Relaxed surfaces of Ti2ZnO (Cmcm)

Miller indices refer to the conventional cell with roughly a = 3.0 Å, b = 16.4 Å, c = 4.2 Å. A slab's termination, or an adsorbate's site, needn't be the most stable one. Unless it was free, the lattice is the bulk crystal's, which may come from another functional.

A (150) slab (20 O, 40 Ti and 20 Zn atoms), relaxed in r2SCAN:
80
Lattice="4.0919 0 0 0 22.2306 0 0 0 24.3816" pbc="T T F"
O 3.069 5.803 7.484
Zn 1.023 9.506 7.46
O 3.069 16.919 7.484
Zn 1.023 20.621 7.46
O 1.023 3.608 7.691
O 1.023 14.723 7.691
Ti 1.023 5.723 7.823
Ti 3.069 7.804 7.751
Ti 1.023 16.838 7.823
Ti 3.069 18.919 7.751
Ti 1.023 1.537 8.007
Ti 1.023 12.653 8.007
Ti 3.069 3.795 8.065
Ti 3.069 14.911 8.065
Zn 3.069 10.701 8.176
Zn 3.069 21.816 8.176
Zn 1.023 7.755 9.558
Zn 1.023 18.87 9.558
Ti 3.069 5.896 9.817
Ti 3.069 17.011 9.817
Ti 1.023 3.837 9.942
Ti 1.023 14.952 9.942
Ti 3.069 1.563 9.977
Ti 3.069 12.678 9.977
O 1.023 1.696 10.106
O 3.069 3.727 10.081
Ti 1.023 10.644 10.067
O 1.023 12.812 10.106
O 3.069 14.842 10.081
Ti 1.023 21.76 10.067
Zn 3.069 8.793 10.402
Zn 3.069 19.908 10.402
Zn 1.023 5.842 11.76
Zn 1.023 16.957 11.76
O 3.069 1.869 12.133
Ti 3.069 4.007 12.123
Ti 3.069 10.823 12.123
O 3.069 12.985 12.133
Ti 3.069 15.123 12.123
Ti 3.069 21.938 12.123
O 1.023 10.826 12.249
O 1.023 21.941 12.249
Ti 1.023 1.873 12.259
Ti 1.023 8.688 12.259
Ti 1.023 12.988 12.259
Ti 1.023 19.803 12.259
Zn 3.069 6.853 12.622
Zn 3.069 17.968 12.622
Zn 1.023 3.903 13.979
Zn 1.023 15.018 13.979
Ti 3.069 2.051 14.314
O 1.023 8.968 14.301
O 3.069 10.999 14.275
Ti 3.069 13.166 14.314
O 1.023 20.084 14.301
O 3.069 22.114 14.275
Ti 1.023 0.017 14.404
Ti 3.069 8.859 14.44
Ti 1.023 11.132 14.404
Ti 3.069 19.974 14.44
Ti 1.023 6.8 14.564
Ti 1.023 17.915 14.564
Zn 3.069 4.94 14.823
Zn 3.069 16.055 14.823
Zn 1.023 1.994 16.206
Zn 1.023 13.11 16.206
Ti 1.023 8.9 16.316
Ti 1.023 20.015 16.316
Ti 3.069 0.043 16.375
Ti 3.069 11.158 16.375
Ti 1.023 4.891 16.63
Ti 3.069 6.972 16.559
Ti 1.023 16.006 16.63
Ti 3.069 18.088 16.559
O 3.069 9.088 16.69
O 3.069 20.203 16.69
Zn 3.069 3.19 16.922
O 1.023 6.892 16.898
Zn 3.069 14.305 16.922
O 1.023 18.007 16.898

A (061) slab (20 O, 40 Ti and 20 Zn atoms), relaxed in r2SCAN:
80
Lattice="2.9119 0 0 0 29.7491 0 0 0 26.1234" pbc="T T F"
O 1.456 1.005 7.671
O 0 15.88 7.671
Ti 1.456 7.826 8.346
Ti 0 22.701 8.346
Ti 0 5.161 8.378
Zn 0 10.141 8.414
Ti 1.456 20.036 8.378
Zn 1.456 25.016 8.414
Ti 1.456 2.729 8.481
Zn 0 12.643 8.469
Ti 0 17.603 8.481
Zn 1.456 27.517 8.469
Ti 0 0.151 8.608
Ti 1.456 15.026 8.608
O 0 6.925 9.558
O 1.456 21.799 9.558
O 1.456 4.434 9.703
O 0 19.309 9.703
Ti 1.456 11.286 10.516
Ti 0 26.16 10.516
Ti 0 8.711 10.673
Zn 0 13.646 10.737
Ti 1.456 23.586 10.673
Zn 1.456 28.521 10.737
Zn 1.456 1.213 10.796
Zn 0 16.087 10.796
Ti 0 3.518 10.941
Ti 1.456 6.101 10.873
Ti 1.456 18.392 10.941
Ti 0 20.975 10.873
O 0 10.401 11.837
O 1.456 25.276 11.837
O 1.456 7.829 11.989
O 0 22.704 11.989
Ti 1.456 14.704 12.846
Ti 0 29.578 12.846
Ti 0 12.128 12.946
Ti 1.456 27.003 12.946
Zn 1.456 2.161 13.048
Zn 0 17.035 13.048
Zn 1.456 4.593 13.075
Zn 0 19.468 13.075
Ti 1.456 9.501 13.177
Ti 0 24.375 13.177
Ti 0 6.925 13.278
Ti 1.456 21.799 13.278
O 0 13.8 14.135
O 1.456 28.674 14.135
O 1.456 11.227 14.286
O 0 26.102 14.286
Ti 0 3.236 15.182
Ti 1.456 18.111 15.182
Ti 1.456 0.654 15.251
Zn 1.456 5.542 15.328
Ti 0 15.528 15.251
Zn 0 20.416 15.328
Zn 1.456 7.982 15.387
Zn 0 22.857 15.387
Ti 1.456 12.917 15.451
Ti 0 27.792 15.451
Ti 0 10.343 15.608
Ti 1.456 25.217 15.608
O 1.456 2.32 16.42
O 0 17.195 16.42
O 1.456 14.704 16.565
O 0 29.579 16.565
Ti 0 6.603 17.515
Ti 1.456 21.477 17.515
Ti 1.456 4.026 17.643
Ti 0 18.9 17.643
Ti 0 1.593 17.746
Zn 1.456 8.986 17.655
Zn 1.456 11.487 17.71
Ti 1.456 16.467 17.746
Zn 0 23.861 17.655
Zn 0 26.362 17.71
Ti 0 13.803 17.777
Ti 1.456 28.677 17.777
O 1.456 5.749 18.452
O 0 20.624 18.452

A (010) slab (4 O, 8 Ti and 4 Zn atoms, net moment 1.1 μB), relaxed in r2SCAN:
16
Lattice="2.9119 0 0 0 4.0919 0 0 0 29.9417" pbc="T T F"
Ti 1.456 3.069 7.405
O 1.456 1.023 7.457
Ti 0 1.023 8.903
Zn 1.456 3.069 10.106
Zn 1.456 1.023 11.44
Ti 0 3.069 12.616
Ti 1.456 1.023 14.125
O 1.456 3.069 14.197
O 0 1.023 15.745
Ti 0 3.069 15.817
Ti 1.456 1.023 17.325
Zn 0 3.069 18.502
Zn 0 1.023 19.835
Ti 1.456 3.069 21.039
Ti 0 1.023 22.537
O 0 3.069 22.485
